Relaxed structures: Fm-3m TiN(100) on Cmce KO(010)

9 cells of TiN(100) on 2 of KO(010), with [01-1] along [101]; the film is strained by +5.0% and +1.2% in the plane and −1.0% along its normal. The learned potential PET-MAD placed the film on the substrate, for up to three pairs of terminations. DFT then relaxed up to 6 Å on each side of the interface, with the rest of the substrate held and the rest of the film rigid, and the same atoms of each slab alone.

The interface (48 K, 54 N, 48 O and 54 Ti atoms), relaxed in r2SCAN+rVV10:
204
Lattice="6.4235 6.6636 0 -6.4235 6.6636 0 0 0 44.8" pbc="T T F"
K -1.608 1.672 6.567
K -1.614 5.008 6.568
K 4.81 5.008 6.568
K -1.608 8.335 6.567
O 2.901 3.335 6.924
O -6.117 6.667 6.928
O 0.306 6.667 6.928
O 2.901 9.999 6.924
O -2.677 3.333 8.187
O -0.538 6.666 8.189
O 5.886 6.666 8.189
O -2.677 9.997 8.187
K 1.603 1.67 8.526
K -4.818 5.006 8.525
K 1.606 5.006 8.525
K 1.603 8.333 8.526
K -1.612 1.672 9.941
K -1.605 5.002 9.94
K 4.819 5.002 9.94
K -1.612 8.335 9.941
O 0.442 3.333 10.348
O -3.657 6.663 10.35
O 2.767 6.663 10.35
O 0.443 9.996 10.348
O -0.443 3.332 11.572
O -2.768 6.664 11.572
O 3.655 6.664 11.572
O -0.443 9.995 11.572
K 1.606 1.666 12.059
K -4.818 4.998 12.059
K 1.606 4.998 12.059
K 1.606 8.33 12.059
K -1.606 1.666 13.313
K -1.606 4.998 13.313
K 4.818 4.998 13.313
K -1.606 8.33 13.313
O 2.768 3.332 13.8
O -5.98 6.664 13.8
O 0.443 6.664 13.8
O 2.768 9.995 13.8
O -2.768 3.332 15.027
O -0.443 6.664 15.027
O 5.98 6.664 15.027
O -2.768 9.995 15.027
K 1.606 1.666 15.514
K -4.818 4.998 15.514
K 1.606 4.998 15.514
K 1.606 8.33 15.514
K -1.606 1.666 16.769
K -1.606 4.998 16.769
K 4.818 4.998 16.769
K -1.606 8.33 16.769
O 0.443 3.332 17.256
O -3.655 6.664 17.256
O 2.768 6.664 17.256
O 0.443 9.995 17.256
O -0.443 3.332 18.483
O -2.768 6.664 18.483
O 3.655 6.664 18.483
O -0.443 9.995 18.483
K 1.606 1.666 18.97
K -4.818 4.998 18.97
K 1.606 4.998 18.97
K 1.606 8.33 18.97
K -1.606 1.666 20.224
K -1.606 4.998 20.224
K 4.818 4.998 20.224
K -1.606 8.33 20.224
O 2.768 3.332 20.711
O -5.98 6.664 20.711
O 0.443 6.664 20.711
O 2.768 9.995 20.711
O -2.778 3.3 21.936
O 5.977 6.72 21.918
O -0.388 6.602 21.971
O -2.81 10.011 21.956
K 1.562 11.594 22.204
K 1.73 8.208 22.26
K 1.569 1.664 22.362
K 1.588 4.944 22.481
K -1.395 11.678 23.534
K -1.793 8.18 23.606
O 0.355 9.718 23.672
O -3.732 6.374 23.843
K 4.6 8.372 23.768
K -1.425 4.962 24.071
O 0.501 3.1 24.404
O 2.974 6.393 24.468
O -0.351 9.938 24.983
K 2.116 10.876 25.149
O -3.217 6.619 25.234
K -5.834 7.214 25.15
K 2.926 3.8 25.271
K 0.849 7.671 25.276
O -0.46 2.866 25.546
O 4.096 6.528 25.48
Ti 4.084 6.618 27.623
N 1.984 2.43 27.71
N -2.326 2.534 27.729
Ti -0.192 2.691 27.672
N 6.261 6.688 27.703
N -4.436 4.615 27.782
N 4.107 4.568 27.753
N -0.163 4.71 27.781
N 1.975 6.842 27.758
N -2.281 6.87 27.831
N -0.139 9.018 27.807
Ti -4.359 6.795 27.89
Ti -0.157 11.219 27.904
Ti -2.299 4.694 27.964
Ti 1.948 4.666 27.988
Ti -0.185 6.822 28.026
Ti -2.265 9.021 27.964
Ti 2.019 9.093 27.985
Ti -0.2 0.231 29.799
N -0.165 2.408 29.788
N 4.139 6.828 29.782
Ti -2.241 2.326 29.86
Ti 1.913 2.368 29.865
N -2.3 4.636 29.892
Ti -0.166 4.561 29.942
N 1.976 4.628 29.896
Ti -4.453 4.651 29.917
Ti 4.132 4.662 29.903
N -4.463 6.846 29.85
N -0.155 6.844 29.922
Ti 2.065 6.86 29.906
N -2.307 9.064 29.885
Ti -0.144 9.086 29.943
N 2.004 9.066 29.892
N -0.16 11.287 29.854
Ti -2.336 6.865 29.954
N -0.162 0.184 31.941
Ti -0.162 2.403 31.939
Ti -4.442 6.848 31.933
Ti 1.981 9.053 31.948
N -2.296 2.399 31.954
N 1.978 2.404 31.964
N -4.442 4.624 31.986
Ti -2.303 4.648 31.965
N -0.16 4.616 31.994
Ti 1.985 4.635 31.955
N 4.125 4.622 31.98
Ti -0.16 6.849 31.968
N 1.991 6.845 31.98
Ti 4.127 6.83 31.952
N -2.304 6.851 32.002
Ti -2.292 9.059 31.95
N -0.155 9.066 31.997
Ti -0.159 11.277 31.952
Ti -0.16 0.181 34.048
Ti -2.301 2.402 34.048
N -0.158 2.401 34.025
Ti 1.981 2.402 34.048
Ti -4.442 4.623 34.048
N -2.299 4.622 34.025
Ti -0.16 4.623 34.048
N 1.984 4.622 34.025
Ti 4.123 4.623 34.048
N -4.44 6.844 34.025
Ti -2.301 6.844 34.048
N -0.157 6.844 34.025
Ti 1.981 6.844 34.048
N 4.125 6.844 34.025
N -2.299 9.065 34.025
Ti -0.16 9.066 34.048
N 1.984 9.065 34.025
N -0.158 11.286 34.025
N -0.158 0.179 36.132
N -2.299 2.4 36.132
Ti -0.159 2.401 36.112
N 1.983 2.4 36.132
N -4.44 4.621 36.132
Ti -2.301 4.622 36.112
N -0.158 4.621 36.132
Ti 1.982 4.622 36.112
N 4.124 4.621 36.132
Ti -4.442 6.843 36.112
N -2.299 6.842 36.132
Ti -0.159 6.843 36.112
N 1.983 6.842 36.132
Ti 4.123 6.843 36.112
Ti -2.301 9.064 36.112
N -0.158 9.063 36.132
Ti 1.982 9.064 36.112
Ti -0.16 11.285 36.112
Ti -0.158 0.177 38.085
Ti -2.299 2.398 38.085
Ti 1.984 2.398 38.085
Ti -4.44 4.62 38.085
Ti -0.158 4.62 38.085
Ti 4.125 4.62 38.085
Ti -2.299 6.841 38.085
Ti 1.984 6.841 38.085
Ti -0.157 9.062 38.085
N -0.157 2.402 38.239
N -2.298 4.624 38.239
N 1.984 4.624 38.239
N -4.439 6.845 38.239
N -0.157 6.845 38.239
N 4.126 6.845 38.239
N -2.298 9.066 38.239
N 1.985 9.066 38.239
N -0.157 11.287 38.239

The strained slab of Fm-3m TiN(100) alone (54 N and 54 Ti atoms), relaxed in r2SCAN+rVV10:
108
Lattice="6.4235 6.6636 0 -6.4235 6.6636 0 0 0 24" pbc="T T F"
N -0.153 0.177 6.773
N -2.294 2.398 6.773
N 1.988 2.398 6.773
N -4.436 4.619 6.773
N -0.153 4.619 6.773
N 4.129 4.619 6.773
N -2.294 6.84 6.773
N 1.988 6.84 6.773
N -0.153 9.062 6.773
Ti -0.153 2.398 6.923
Ti -2.294 4.619 6.923
Ti 1.988 4.619 6.923
Ti -4.436 6.84 6.923
Ti -0.153 6.84 6.923
Ti 4.129 6.84 6.923
Ti -2.294 9.061 6.923
Ti 1.988 9.061 6.923
Ti -0.153 11.283 6.923
Ti -0.153 0.177 8.919
Ti -2.294 2.398 8.919
N -0.153 2.398 8.866
Ti 1.988 2.398 8.919
Ti -4.435 4.619 8.919
N -2.294 4.619 8.866
Ti -0.153 4.619 8.919
N 1.988 4.619 8.866
Ti 4.129 4.619 8.919
N -4.435 6.84 8.866
Ti -2.294 6.84 8.919
N -0.153 6.84 8.866
Ti 1.988 6.84 8.919
N 4.129 6.84 8.866
N -2.294 9.062 8.866
Ti -0.153 9.062 8.919
N 1.988 9.062 8.866
N -0.153 11.283 8.866
N -0.153 0.177 10.988
N -2.294 2.398 10.988
Ti -0.153 2.398 10.957
N 1.988 2.398 10.988
N -4.435 4.619 10.988
Ti -2.294 4.619 10.957
N -0.153 4.619 10.988
Ti 1.988 4.619 10.957
N 4.129 4.619 10.988
Ti -4.435 6.84 10.957
N -2.294 6.84 10.988
Ti -0.153 6.84 10.957
N 1.988 6.84 10.988
Ti 4.13 6.84 10.957
Ti -2.294 9.062 10.957
N -0.153 9.062 10.988
Ti 1.988 9.062 10.957
Ti -0.153 11.283 10.957
N -0.152 2.398 13.032
N -2.293 4.619 13.032
N 1.989 4.619 13.032
N -4.434 6.84 13.032
N -0.152 6.84 13.032
N 4.131 6.84 13.032
N -2.293 9.061 13.032
N 1.989 9.061 13.032
N -0.152 11.283 13.032
Ti -0.154 0.177 13.055
Ti -2.295 2.398 13.055
Ti 1.987 2.398 13.055
Ti -4.436 4.62 13.055
Ti -0.154 4.62 13.055
Ti 4.128 4.62 13.055
Ti -2.295 6.841 13.055
Ti 1.987 6.841 13.055
Ti -0.154 9.062 13.055
N -0.152 0.175 15.139
N -2.293 2.396 15.139
Ti -0.154 2.397 15.119
N 1.989 2.396 15.139
N -4.435 4.617 15.139
Ti -2.295 4.618 15.119
N -0.152 4.617 15.139
Ti 1.987 4.618 15.119
N 4.13 4.617 15.139
Ti -4.436 6.839 15.119
N -2.293 6.839 15.139
Ti -0.154 6.839 15.119
N 1.989 6.839 15.139
Ti 4.129 6.839 15.119
Ti -2.295 9.061 15.119
N -0.152 9.06 15.139
Ti 1.987 9.061 15.119
Ti -0.154 11.282 15.119
Ti -0.152 0.174 17.092
Ti -2.293 2.395 17.092
Ti 1.99 2.395 17.092
Ti -4.434 4.616 17.092
Ti -0.152 4.616 17.092
Ti 4.131 4.616 17.092
Ti -2.293 6.837 17.092
Ti 1.99 6.837 17.092
Ti -0.152 9.058 17.092
N -0.151 2.399 17.246
N -2.292 4.62 17.246
N 1.99 4.62 17.246
N -4.433 6.841 17.246
N -0.151 6.841 17.246
N 4.131 6.841 17.246
N -2.292 9.062 17.246
N 1.99 9.062 17.246
N -0.151 11.284 17.246
